Relaxed point defects in TiV2C2 (Immm)

Each is one defect in a periodic cell, named by the atoms that it adds and removes. Nearby atoms may have rearranged, and its site needn't be the most stable one. Unless it was free, the lattice is the bulk crystal's, which may come from another functional.

One interstitial S atom (C30STi15V30), relaxed in PBEsol with the lattice free:
76
Lattice="0 0 9.1693 -7.4423 -6.0165 -4.5847 7.4423 -6.0165 4.5847" pbc="T T T"
C -5.931 -6.016 -3.097
V -4.477 -6.016 -1.744
C -4.472 -8.022 -1.521
C -4.472 -4.01 -1.521
Ti -2.98 -8.033 -0.014
Ti -2.98 -4 -0.014
C -4.472 -8.022 1.493
C -1.487 -8.009 1.485
C 1.499 -8.022 1.493
C -4.472 -4.01 1.493
C -1.487 -4.023 1.485
C 1.499 -4.01 1.493
V -1.487 -10.001 1.692
V 1.488 -10.03 1.722
V -4.477 -6.016 1.716
V -1.487 -6.016 1.701
V 1.504 -6.016 1.716
V -1.487 -2.032 1.692
V 1.488 -2.003 1.722
V -2.98 -7.999 2.812
V 0.006 -7.999 2.812
V 2.981 -8.019 2.834
V -2.98 -4.033 2.812
V 0.006 -4.033 2.812
V 2.981 -4.013 2.834
C 0.001 -9.997 3.036
C -2.979 -6.016 3.046
C 0.005 -6.016 3.046
C 0.001 -2.035 3.036
C -5.931 -6.016 3.069
C 2.958 -6.016 3.069
Ti 1.492 -9.957 4.57
Ti -1.487 -9.781 4.57
Ti -7.434 -6.016 4.57
Ti -4.448 -6.016 4.57
Ti -1.487 -6.016 4.57
Ti 1.474 -6.016 4.57
Ti 4.46 -6.016 4.57
Ti -1.487 -2.251 4.57
Ti 1.492 -2.076 4.57
C 0.001 -9.997 6.105
C -2.979 -6.016 6.095
C 0.005 -6.016 6.095
C 2.958 -6.016 6.072
C 5.956 -6.016 6.064
C 0.001 -2.035 6.105
V -2.98 -7.999 6.329
V 0.006 -7.999 6.329
V 2.981 -8.019 6.307
V -2.98 -4.033 6.329
V 0.006 -4.033 6.329
V 2.981 -4.013 6.307
V -1.487 -10.001 7.449
V 1.488 -10.03 7.419
V -1.487 -6.016 7.44
V 1.504 -6.016 7.425
V 4.485 -6.016 7.401
V 7.426 -6.016 7.401
V -1.487 -2.032 7.449
V 1.488 -2.003 7.419
C 4.468 -8.052 7.621
C 1.499 -8.022 7.648
C 1.499 -4.01 7.648
C 4.468 -3.981 7.621
C -1.487 -8.009 7.656
C -1.487 -4.023 7.656
Ti 2.977 -8.092 9.155
Ti 0.007 -8.033 9.155
S 5.956 -6.016 9.155
Ti 0.007 -4 9.155
Ti 2.977 -3.94 9.155
C 4.468 -8.052 10.689
C 4.468 -3.981 10.689
V 4.485 -6.016 10.909
V 7.426 -6.016 10.909
C 5.956 -6.016 12.246
